Relaxed structures from a DFT study of interstitial H near the interface of SiO2 on Si(111)

They can include metastable forms and reference structures, such as a clean host or a free molecule. Learned potentials proposed many of the starting structures, and made any amorphous part.

A periodic cell (H7O85Si182, charge -1), relaxed in r2SCAN:
274
Lattice="11.5491 0 0 0 13.3358 0 -0.2515 0.7446 30.4363" pbc="T T T"
Si 7.612 0.205 0.642
Si 9.536 3.629 0.558
Si 11.434 0.288 0.685
Si 1.951 3.458 0.729
Si 0.025 6.9 0.726
Si 3.75 6.936 0.738
Si 1.849 10.277 0.71
Si 5.606 10.337 0.688
Si 9.584 10.264 0.663
Si 3.778 0.395 0.759
Si 5.67 3.603 0.804
Si 7.613 6.854 0.837
Si 7.589 9.166 1.34
Si 7.642 2.466 1.389
Si 11.454 2.513 1.434
Si 1.851 12.528 1.415
Si 1.891 5.722 1.484
Si 9.604 5.809 1.485
Si 11.487 9.135 1.477
Si 3.749 9.158 1.518
Si 5.667 12.532 1.491
Si 9.54 12.475 1.474
Si 5.656 5.819 1.576
Si 3.815 2.504 1.737
Si 7.624 9.151 3.744
Si 7.643 2.477 3.783
Si 11.47 2.499 3.815
Si 1.869 5.777 3.85
Si 9.583 5.822 3.844
Si 11.466 9.133 3.829
Si 1.852 12.509 3.79
Si 5.686 12.507 3.844
Si 9.547 12.479 3.83
Si 5.684 5.824 3.909
Si 3.772 9.155 3.864
Si 3.789 2.491 4.028
Si 9.552 1.373 4.607
Si 7.642 4.703 4.601
Si 11.482 4.701 4.649
Si 1.844 8.02 4.611
Si 5.712 8.062 4.627
Si 9.53 8.05 4.635
Si 3.758 11.39 4.628
Si 7.605 11.358 4.577
Si 11.492 11.368 4.577
Si 1.824 1.37 4.656
Si 5.738 1.372 4.672
Si 3.776 4.721 4.723
Si -0.015 11.381 6.921
Si 7.578 11.373 6.927
Si 1.823 1.373 7.019
Si 5.731 1.367 7.019
Si 9.552 1.365 6.969
Si 7.639 4.72 6.966
Si 11.481 4.726 7
Si 1.846 8.019 6.969
Si 5.717 8.046 6.986
Si 9.534 8.189 7.015
Si 3.769 11.382 6.994
Si 3.779 4.719 7.052
Si 9.552 3.593 7.743
Si 11.434 6.965 7.742
Si 1.851 10.243 7.738
Si 7.642 0.232 7.765
Si 11.45 0.232 7.78
Si 3.777 0.273 7.776
Si 1.845 3.599 7.782
Si 5.722 3.599 7.758
Si 3.781 6.944 7.77
Si 7.657 6.95 7.754
Si 5.692 10.263 7.758
Si 9.558 10.574 7.875
H 9.584 12.161 8.449
Si 3.78 0.253 10.146
Si 1.853 3.585 10.131
Si 5.733 3.586 10.105
Si 9.556 3.589 10.097
Si -0.058 6.924 10.106
Si 3.785 6.928 10.12
Si 7.625 6.919 10.125
Si 1.829 10.236 10.101
Si 5.714 10.262 10.124
Si 7.639 13.562 10.117
Si 11.451 13.565 10.137
Si 9.559 10.231 10.198
Si 7.648 2.449 10.884
Si -0.085 2.466 10.885
Si 3.801 2.502 10.886
Si 1.865 5.809 10.908
Si 5.696 5.796 10.907
Si 9.566 5.818 10.879
Si 7.628 9.135 10.935
Si 3.77 9.154 10.877
Si 1.839 12.454 10.883
Si 5.712 12.479 10.933
Si -0.078 9.115 10.964
Si 9.53 12.458 10.964
Si -0.08 2.477 13.231
Si 3.819 2.531 13.235
Si 7.669 2.454 13.235
Si 9.586 5.824 13.229
Si 3.766 9.148 13.221
Si 1.834 12.434 13.231
Si 1.881 5.81 13.274
Si 5.692 5.79 13.271
Si -0.087 9.123 13.337
Si 7.634 9.158 13.294
Si 5.711 12.476 13.302
Si 9.506 12.487 13.341
Si 1.887 1.361 13.849
Si 7.668 4.688 13.938
Si 5.721 1.394 14.021
Si -0.052 4.696 14.026
Si 5.693 8.035 13.965
Si 3.77 11.351 14.033
Si 9.575 1.381 14.13
Si 1.875 8.026 14.068
Si 9.514 8.005 14.133
Si 11.43 11.366 14.076
Si 3.772 4.719 14.184
Si 7.595 11.35 14.2
Si 1.93 1.34 16.134
Si 7.699 4.656 16.254
Si 5.689 8.034 16.282
Si 5.718 1.407 16.365
Si -0.017 4.708 16.377
Si 1.889 8.031 16.424
Si 3.743 11.338 16.381
Si 11.38 11.356 16.436
Si 9.607 1.405 16.522
Si 9.478 7.941 16.53
Si 3.777 4.726 16.636
Si 7.55 11.326 16.627
Si 3.802 13.58 17.04
Si 1.771 10.271 17.113
Si 0.069 13.616 17.079
Si 1.816 3.448 17.158
Si 5.807 3.634 17.162
Si 9.62 3.675 17.249
Si 7.452 6.787 17.167
Si -0.039 6.924 17.179
Si 7.609 13.642 17.183
Si 3.853 7.041 17.328
Si 5.557 10.149 17.293
Si 9.496 10.156 17.318
H 3.759 13.615 18.52
O 1.524 2.997 18.742
O 6.922 6.465 18.727
O 1.657 10.311 18.75
O 0.542 13.786 18.666
O 7.419 0.54 18.812
O 6.153 3.864 18.774
O 9.738 3.909 18.893
O 4.135 7.43 18.938
O 5.238 9.845 18.911
O 9.568 9.931 18.97
Si 0.159 6.828 19.507
Si 1.196 1.635 19.557
Si 6.568 5.165 19.656
H 1.194 5.842 19.897
Si 4.534 8.719 19.873
O 10.241 6.288 20.052
O 0.594 8.288 20.131
O 7.983 11.668 20.071
Si 9.524 4.829 20.221
Si 1.613 9.56 20.169
Si 8.031 13.275 20.162
O 2.538 1.096 20.279
Si 8.908 10.379 20.375
O 9.542 13.791 20.36
O 7.93 4.896 20.486
O 3.137 9.182 20.551
O 0.129 1.919 20.734
O 5.309 5.372 20.669
O 7.99 9.242 21.061
O 5.531 8.486 21.154
O 1.115 10.647 21.25
Si 10.641 0.904 21.447
O 10.046 10.742 21.444
O 7.202 13.764 21.426
O 4.775 1.399 21.544
O 10.158 4.177 21.539
Si 3.176 1.47 21.704
Si -0.121 11.302 22.034
O -0.141 12.915 21.955
O 2.726 2.968 22.144
Si 6.711 9.171 22.053
Si 5.188 5.522 22.275
Si 6.035 0.882 22.399
O 1.375 6.81 22.596
O 6.308 10.648 22.588
O 10.014 1.791 22.659
O 6.633 6.115 22.67
O 3.933 6.45 22.747
Si 10.441 3.353 22.884
O 2.662 13.779 22.857
H 0.596 7.23 22.968
O 5.118 4.117 23.075
O 0.433 3.422 23.273
O 5.566 13 23.325
O 6.621 2.025 23.363
Si 2.001 3.391 23.538
O 7.093 8.426 23.463
Si 2.553 6.348 23.612
O -0.01 10.854 23.57
Si 6.041 11.576 23.882
Si 7.015 6.906 24.011
Si 5.999 3.282 24.138
O 9.698 4.031 24.134
O 2.459 4.814 24.085
Si 2.282 0.709 24.419
O 8.418 6.346 24.626
O 2.368 2.299 24.671
O 0.758 13.61 24.678
O 7.222 4.077 24.797
O 4.824 11.042 24.796
O 7.341 11.752 24.845
O 2.301 10.879 24.937
H 9.87 13.071 24.861
O 5.783 6.62 25.048
O 2.384 7.166 25.008
Si 0.718 10.59 24.975
Si 8.641 4.782 25.065
O 0.578 9.027 25.303
O 5.036 2.838 25.354
O 3.314 13.242 25.367
Si 3.551 11.654 25.583
Si 11.111 13.069 25.631
Si 1.476 7.945 26.097
O 0.028 11.564 26.066
Si 7.547 11.983 26.441
O 9.081 4.678 26.616
Si 5.727 6.266 26.636
O 7.525 13.552 26.821
Si 5.084 3.245 26.92
O 8.948 11.3 26.885
O 10.928 13.992 26.931
O 5.795 4.701 27.022
O 0.352 7.128 26.954
O 7.039 7.027 27.148
O 2.479 8.604 27.186
O 6.368 11.262 27.249
O 3.764 11.425 27.172
O 4.356 6.794 27.275
O 3.619 3.318 27.566
O 5.905 2.118 27.722
O 8.47 2.433 27.789
O 10.923 3.171 27.792
O 10.636 9.373 27.787
O 1.551 1.776 27.903
Si 9.409 3.729 27.89
Si 7.303 1.354 27.951
Si -0.049 1.674 28.034
Si 3.765 8.086 28.026
O 4.912 9.218 28.02
Si 5.028 10.828 27.999
O 9.47 7.052 28.076
Si 10.912 7.784 28.07
Si 9.315 10.275 28.082
O 8.072 9.239 28.234
Si 7.972 7.627 28.287
Si 2.678 2.637 28.68
O 9.21 4.45 29.328
O 7.328 0.726 29.434
O 9.471 11.113 29.448
O 11.067 1.091 29.473
O 0.018 7.602 29.525
O 3.373 7.694 29.527
O 5.076 11.354 29.512
O 3.512 1.58 29.591
O 1.976 3.816 29.563
O 7.276 7.217 29.666
H 1.619 10.97 29.653
H 5.258 4.371 29.757

A periodic cell (H7O85Si182, charge -1), relaxed in r2SCAN:
274
Lattice="11.5491 0 0 0 13.3358 0 -0.2515 0.7446 30.4363" pbc="T T T"
Si 7.613 0.198 0.638
Si 9.542 3.622 0.554
Si 11.438 0.282 0.685
Si 1.956 3.449 0.727
Si 0.032 6.893 0.723
Si 3.756 6.932 0.736
Si 1.856 10.273 0.708
Si 5.609 10.332 0.687
Si 9.588 10.259 0.66
Si 3.781 0.387 0.767
Si 5.676 3.602 0.792
Si 7.617 6.851 0.841
Si 7.593 9.165 1.343
Si 7.643 2.461 1.378
Si 11.46 2.507 1.432
Si 1.85 12.518 1.424
Si 1.898 5.715 1.482
Si 9.61 5.803 1.48
Si 11.493 9.13 1.47
Si 3.754 9.152 1.518
Si 5.674 12.523 1.499
Si 9.542 12.469 1.47
Si 5.66 5.814 1.575
Si 3.826 2.501 1.732
Si 7.621 9.157 3.749
Si 7.647 2.467 3.77
Si 11.47 2.49 3.811
Si 1.877 5.77 3.848
Si 9.589 5.798 3.838
Si 11.479 9.133 3.822
Si 1.849 12.496 3.802
Si 9.549 12.482 3.825
Si 5.689 5.817 3.909
Si 3.776 9.151 3.864
Si 5.694 12.497 3.856
Si 3.803 2.487 4.022
Si 1.835 1.368 4.64
Si 9.55 1.371 4.61
Si 7.644 4.689 4.599
Si 11.493 4.69 4.647
Si 1.851 8.012 4.611
Si 9.537 8.037 4.593
Si 5.715 8.055 4.629
Si 3.762 11.383 4.633
Si 7.624 11.361 4.601
Si 11.477 11.361 4.592
Si 5.748 1.365 4.673
Si 3.783 4.714 4.727
Si -0.057 11.351 6.947
Si 1.862 1.35 6.992
Si 5.744 1.349 7.022
Si 9.571 1.356 6.978
Si -0.058 4.697 6.998
Si 7.656 4.695 6.964
Si 1.861 8.023 6.97
Si 5.717 8.048 6.989
Si 9.55 8.039 6.97
Si 3.772 11.377 6.997
Si 7.632 11.359 6.967
Si 3.789 4.701 7.056
Si -0.056 0.225 7.715
Si 7.661 0.233 7.784
Si 3.791 0.261 7.799
Si 1.854 3.576 7.794
Si 5.738 3.584 7.771
Si 9.567 3.578 7.763
Si 3.788 6.933 7.778
Si 7.63 6.919 7.772
Si 11.482 6.928 7.761
Si 1.846 10.241 7.762
Si 5.705 10.268 7.775
Si 9.56 10.26 7.769
H 9.807 1.18 9.464
Si 11.176 0.397 10.03
Si 1.88 3.606 10.147
Si 5.745 3.58 10.119
Si 9.567 3.6 10.114
Si -0.058 6.937 10.124
Si 3.786 6.947 10.128
Si 7.618 6.931 10.142
Si 9.549 10.241 10.145
Si 1.823 10.292 10.121
Si 5.695 10.28 10.136
Si 7.631 13.563 10.137
Si 3.723 13.579 10.169
Si 1.695 12.538 10.834
Si -0.059 2.542 10.919
Si 3.812 2.497 10.889
Si 7.665 2.453 10.892
Si 1.874 5.825 10.912
Si 5.691 5.798 10.91
Si 9.559 5.831 10.882
Si -0.077 9.142 10.943
Si 3.754 9.174 10.876
Si 7.616 9.156 10.917
Si 5.68 12.494 10.928
Si 9.48 12.423 11.004
Si 3.817 2.533 13.238
Si 7.662 2.457 13.239
Si 9.584 5.834 13.231
Si 3.76 9.159 13.219
Si 1.818 12.444 13.184
Si -0.067 2.491 13.252
Si 1.879 5.815 13.278
Si 5.69 5.794 13.273
Si -0.099 9.134 13.324
Si 7.635 9.168 13.284
Si 5.693 12.479 13.299
Si 9.495 12.463 13.363
Si 1.89 1.357 13.853
Si 7.667 4.692 13.938
Si 5.716 1.395 14.024
Si -0.056 4.706 14.038
Si 5.69 8.043 13.954
Si 3.745 11.365 14.024
Si 9.575 1.38 14.115
Si 1.866 8.034 14.056
Si 9.51 8.012 14.132
Si -0.111 11.372 14.076
Si 3.77 4.722 14.184
Si 7.573 11.351 14.208
Si 1.932 1.341 16.137
Si 7.696 4.66 16.253
Si 5.689 8.043 16.274
Si 5.715 1.408 16.367
Si -0.019 4.719 16.385
Si 1.883 8.039 16.414
Si 3.734 11.343 16.374
Si 11.378 11.36 16.436
Si 9.606 1.405 16.512
Si 9.474 7.949 16.529
Si 3.774 4.73 16.634
Si 7.54 11.328 16.631
Si 3.801 13.58 17.046
Si 1.767 10.275 17.113
Si 0.068 13.62 17.077
Si 1.814 3.451 17.159
Si 5.803 3.637 17.159
Si 9.617 3.676 17.245
Si 7.448 6.792 17.163
Si -0.042 6.935 17.18
Si 7.608 13.646 17.181
Si 3.85 7.047 17.317
Si 5.547 10.155 17.292
Si 9.492 10.163 17.317
H 3.764 13.608 18.527
O 1.523 3.001 18.744
O 6.918 6.471 18.723
O 0.535 13.791 18.667
O 7.424 0.544 18.811
O 6.149 3.868 18.772
O 1.656 10.306 18.751
O 9.732 3.904 18.892
O 4.129 7.433 18.928
O 5.229 9.849 18.91
O 9.567 9.937 18.97
Si 0.156 6.831 19.506
Si 1.193 1.638 19.557
Si 6.565 5.17 19.652
H 1.192 5.845 19.893
Si 4.529 8.719 19.869
O 10.239 6.286 20.05
O 0.588 8.289 20.139
O 7.981 11.67 20.074
Si 9.521 4.827 20.217
Si 1.611 9.558 20.171
Si 8.032 13.277 20.161
O 2.536 1.097 20.279
Si 8.907 10.381 20.375
O 9.543 13.791 20.363
O 7.927 4.9 20.482
O 3.134 9.176 20.554
O 0.13 1.921 20.738
O 5.307 5.375 20.668
O 5.53 8.483 21.148
O 7.989 9.244 21.061
O 1.116 10.647 21.251
Si 10.643 0.904 21.449
O 10.045 10.743 21.445
O 7.201 13.768 21.424
O 4.773 1.4 21.546
O 10.152 4.175 21.537
Si 3.174 1.471 21.704
Si 6.708 9.168 22.049
Si -0.121 11.302 22.034
O -0.139 12.915 21.958
O 2.725 2.968 22.146
Si 5.188 5.52 22.273
Si 6.034 0.882 22.398
O 1.377 6.804 22.595
O 6.302 10.644 22.587
O 10.017 1.79 22.663
O 6.635 6.11 22.671
O 3.935 6.449 22.749
Si 10.44 3.354 22.882
O 2.661 13.78 22.858
H 0.592 7.213 22.964
O 5.117 4.115 23.073
O 0.432 3.431 23.272
O 5.567 12.999 23.324
O 6.622 2.023 23.363
Si 1.999 3.392 23.538
O 7.09 8.424 23.46
Si 2.555 6.345 23.612
O -0.01 10.854 23.571
Si 6.039 11.573 23.88
Si 7.014 6.904 24.01
Si 5.998 3.28 24.136
O 9.695 4.03 24.132
O 2.463 4.813 24.089
Si 2.279 0.708 24.418
O 8.416 6.345 24.629
O 2.361 2.298 24.673
O 0.756 13.607 24.679
O 7.22 4.075 24.8
O 4.824 11.043 24.797
O 7.341 11.747 24.843
O 2.301 10.877 24.941
H 9.868 13.068 24.86
O 5.784 6.62 25.049
O 2.386 7.165 25.008
Si 0.718 10.588 24.975
Si 8.639 4.78 25.064
O 0.578 9.026 25.304
O 5.034 2.833 25.351
O 3.312 13.243 25.368
Si 3.55 11.655 25.584
Si 11.109 13.065 25.63
Si 1.477 7.943 26.095
O 0.027 11.561 26.067
Si 7.548 11.979 26.437
O 9.083 4.671 26.615
Si 5.726 6.261 26.635
O 7.533 13.549 26.816
Si 5.085 3.238 26.918
O 8.949 11.295 26.881
O 10.925 13.986 26.931
O 5.79 4.696 27.021
O 0.353 7.124 26.952
O 7.039 7.016 27.153
O 2.478 8.602 27.187
O 3.765 11.427 27.173
O 4.357 6.792 27.275
O 6.37 11.264 27.251
O 3.622 3.303 27.57
O 5.91 2.113 27.718
O 8.474 2.428 27.798
O 10.928 3.165 27.793
O 10.638 9.368 27.787
Si 7.306 1.348 27.949
O 1.553 1.764 27.905
Si 9.414 3.724 27.889
Si -0.047 1.667 28.033
Si 3.767 8.085 28.024
O 4.913 9.218 28.016
Si 5.029 10.827 27.997
O 9.472 7.048 28.078
Si 10.914 7.779 28.069
Si 9.315 10.27 28.078
O 8.072 9.234 28.229
Si 7.973 7.622 28.287
Si 2.681 2.622 28.682
O 9.218 4.449 29.326
O 9.47 11.107 29.446
O 7.326 14.05 29.431
O 11.07 1.083 29.474
O 0.022 7.596 29.523
O 3.377 7.694 29.526
O 5.079 11.349 29.512
O 3.511 1.563 29.597
O 1.981 3.804 29.563
H 5.26 4.377 29.746
O 7.281 7.219 29.67
H 1.627 10.968 29.651

A periodic cell (H7O85Si182, charge -1), relaxed in r2SCAN:
274
Lattice="11.5491 0 0 0 13.3358 0 -0.2515 0.7446 30.4363" pbc="T T T"
Si 9.519 3.636 0.546
Si 7.587 0.208 0.624
Si 9.566 10.268 0.65
Si 11.417 0.292 0.678
Si 1.935 3.462 0.709
Si 0.014 6.899 0.71
Si 3.735 6.945 0.73
Si 1.835 10.285 0.696
Si 5.589 10.34 0.686
Si 3.761 0.401 0.757
Si 5.644 3.626 0.757
Si 7.598 6.863 0.834
Si 7.605 2.48 1.338
Si 7.573 9.176 1.339
Si 11.438 2.521 1.416
Si 11.473 9.134 1.443
Si 1.831 12.531 1.414
Si 1.879 5.724 1.473
Si 9.59 5.817 1.474
Si 3.731 9.164 1.511
Si 5.651 12.534 1.49
Si 9.517 12.479 1.456
Si 5.64 5.828 1.569
Si 3.809 2.521 1.708
Si 7.601 2.489 3.724
Si 7.601 9.167 3.741
Si 11.455 2.506 3.794
Si 1.858 5.781 3.838
Si 9.567 5.808 3.829
Si 11.457 9.122 3.791
Si 1.834 12.505 3.789
Si 5.673 12.507 3.845
Si 9.528 12.485 3.808
Si 5.669 5.831 3.903
Si 3.757 9.16 3.857
Si 3.789 2.51 3.996
Si 9.512 1.392 4.536
Si 11.463 11.353 4.546
Si 1.827 1.378 4.608
Si 7.622 4.698 4.582
Si 11.474 4.703 4.631
Si 1.834 8.022 4.6
Si 9.518 8.046 4.581
Si 5.698 8.067 4.62
Si 3.745 11.39 4.617
Si 7.603 11.371 4.586
Si 5.725 1.376 4.654
Si 3.765 4.729 4.716
Si 9.487 1.41 6.878
Si 7.632 4.709 6.95
Si 11.467 11.319 6.886
Si 1.876 1.392 6.954
Si 5.719 1.368 7.006
Si 3.775 4.717 7.048
Si 11.48 4.71 6.984
Si 1.849 8.038 6.96
Si 9.54 8.048 6.961
Si 5.707 8.058 6.98
Si 3.764 11.383 6.981
Si 7.623 11.368 6.955
Si 11.44 0.257 7.343
Si 9.553 3.6 7.745
Si 1.837 10.258 7.746
Si 7.637 0.241 7.764
Si 3.778 0.262 7.784
Si 1.84 3.597 7.789
Si 5.721 3.597 7.762
Si 3.778 6.948 7.772
Si 7.623 6.93 7.762
Si 11.473 6.94 7.754
Si 5.698 10.277 7.769
Si 9.545 10.269 7.763
H 11.357 13.536 8.961
Si 1.868 3.59 10.136
Si 5.745 3.593 10.11
Si 9.561 3.591 10.099
Si -0.05 6.929 10.117
Si 3.794 6.933 10.125
Si 7.638 6.93 10.136
Si 1.837 10.235 10.107
Si 5.719 10.271 10.131
Si 9.571 10.264 10.132
Si 7.649 13.579 10.123
Si 3.796 0.265 10.156
Si -0.073 13.572 10.596
Si 3.816 2.51 10.897
Si 7.66 2.461 10.895
Si 1.877 5.815 10.916
Si 5.707 5.805 10.914
Si 9.577 5.816 10.883
Si 3.782 9.156 10.888
Si 7.647 9.161 10.921
Si 5.726 12.481 10.942
Si -0.074 2.528 10.954
Si -0.076 9.134 10.951
Si 1.905 12.423 10.955
Si 9.493 12.445 11.041
Si 3.837 2.533 13.248
Si 7.685 2.454 13.246
Si 9.604 5.823 13.234
Si 3.786 9.152 13.234
Si -0.059 2.499 13.283
Si 1.901 5.815 13.284
Si 5.707 5.788 13.277
Si -0.079 9.124 13.334
Si 7.656 9.159 13.292
Si 1.871 12.424 13.287
Si 5.729 12.476 13.316
Si 9.502 12.469 13.396
Si 1.91 1.362 13.862
Si 7.686 4.688 13.939
Si 5.739 1.395 14.027
Si 5.714 8.035 13.961
Si 9.592 1.381 14.134
Si -0.027 4.72 14.058
Si 1.888 8.031 14.062
Si 9.531 8.002 14.134
Si 3.807 11.341 14.074
Si -0.099 11.358 14.089
Si 3.792 4.718 14.191
Si 7.593 11.331 14.236
Si 1.955 1.342 16.147
Si 7.718 4.655 16.254
Si 5.713 8.041 16.281
Si 5.739 1.406 16.369
Si 0.004 4.722 16.402
Si 1.906 8.034 16.419
Si 3.773 11.336 16.414
Si 11.399 11.352 16.447
Si 9.624 1.403 16.526
Si 9.497 7.941 16.531
Si 3.796 4.726 16.639
Si 7.562 11.318 16.652
Si 1.792 10.27 17.122
Si 0.088 13.616 17.08
Si 3.827 13.582 17.057
Si 1.835 3.45 17.169
Si 5.826 3.634 17.161
Si 7.47 6.786 17.165
Si -0.019 6.935 17.192
Si 7.626 13.639 17.19
Si 9.637 3.676 17.253
Si 3.873 7.042 17.322
Si 5.58 10.146 17.318
Si 9.513 10.152 17.324
H 3.793 13.628 18.537
O 6.939 6.465 18.725
O 0.549 13.789 18.67
O 7.431 0.543 18.818
O 1.542 2.999 18.752
O 6.172 3.863 18.774
O 1.668 10.297 18.759
O 9.743 3.904 18.899
O 4.144 7.427 18.935
O 5.261 9.834 18.934
O 9.581 9.918 18.977
Si 0.171 6.83 19.518
Si 1.204 1.636 19.562
Si 6.581 5.166 19.655
H 1.202 5.839 19.906
Si 4.545 8.707 19.882
O 10.25 6.287 20.054
O 7.997 11.665 20.068
Si 9.533 4.828 20.224
O 0.603 8.285 20.154
Si 1.626 9.555 20.182
Si 8.04 13.272 20.166
O 2.543 1.09 20.286
Si 8.918 10.374 20.377
O 9.547 13.793 20.37
O 7.94 4.899 20.492
O 3.15 9.171 20.562
O 0.136 1.923 20.737
O 5.318 5.374 20.662
O 7.997 9.244 21.069
O 5.54 8.468 21.163
O 1.131 10.647 21.259
O 10.058 10.742 21.441
O 7.203 13.751 21.429
Si 10.651 0.906 21.452
O 4.778 1.399 21.547
O 10.166 4.175 21.542
Si 3.179 1.467 21.71
Si -0.111 11.303 22.034
O -0.128 12.916 21.953
Si 6.715 9.166 22.056
O 2.727 2.963 22.153
Si 5.191 5.521 22.267
Si 6.037 0.876 22.4
O 1.372 6.78 22.593
O 6.301 10.643 22.585
O 10.028 1.791 22.667
O 6.634 6.116 22.67
O 3.932 6.444 22.74
Si 10.447 3.355 22.888
O 2.665 13.776 22.863
H 0.587 7.191 22.961
O 5.124 4.111 23.059
O 0.437 3.438 23.284
O 5.561 12.996 23.325
O 6.626 2.018 23.362
Si 2.005 3.39 23.547
O 7.096 8.427 23.47
Si 2.556 6.338 23.61
O -0.013 10.86 23.572
Si 6.034 11.57 23.878
Si 7.011 6.906 24.012
Si 5.998 3.278 24.128
O 9.694 4.03 24.133
O 2.478 4.808 24.098
Si 2.279 0.705 24.422
O 8.413 6.345 24.629
O 2.362 2.294 24.679
O 0.754 13.606 24.679
O 7.216 4.074 24.794
O 4.82 11.038 24.796
O 7.336 11.747 24.839
H 9.867 13.06 24.848
O 2.297 10.875 24.938
O 5.775 6.619 25.044
O 2.38 7.167 24.999
Si 0.714 10.589 24.975
Si 8.634 4.779 25.062
O 5.026 2.834 25.338
O 0.57 9.026 25.297
O 3.311 13.239 25.371
Si 3.546 11.65 25.583
Si 11.103 13.063 25.625
Si 1.47 7.943 26.087
O 0.025 11.561 26.068
Si 7.543 11.983 26.432
O 9.072 4.673 26.612
Si 5.713 6.259 26.631
O 7.528 13.555 26.806
Si 5.069 3.237 26.905
O 0.344 7.125 26.942
O 8.944 11.298 26.872
O 10.908 13.989 26.922
O 5.777 4.694 27.012
O 7.026 7.013 27.148
O 2.471 8.604 27.177
O 6.364 11.272 27.25
O 3.758 11.422 27.171
O 4.345 6.791 27.272
O 3.604 3.304 27.553
O 5.892 2.11 27.706
O 8.454 2.434 27.805
O 10.911 3.165 27.79
O 10.629 9.37 27.787
Si 7.29 1.349 27.941
O 1.536 1.766 27.892
Si 9.399 3.728 27.888
Si -0.064 1.667 28.026
Si 3.759 8.088 28.017
O 4.91 9.216 28.008
Si 5.024 10.826 27.995
O 9.459 7.051 28.063
Si 10.902 7.778 28.058
Si 9.305 10.272 28.07
O 8.06 9.237 28.213
Si 7.961 7.625 28.278
Si 2.662 2.629 28.668
O 9.206 4.465 29.318
O 9.447 11.114 29.435
O 7.3 14.043 29.419
O 11.055 1.083 29.466
O 1.958 3.813 29.545
O 0.009 7.581 29.511
O 3.363 7.705 29.52
O 5.066 11.349 29.509
O 3.491 1.573 29.585
H 1.614 10.986 29.639
H 5.215 4.425 29.714
O 7.268 7.229 29.663
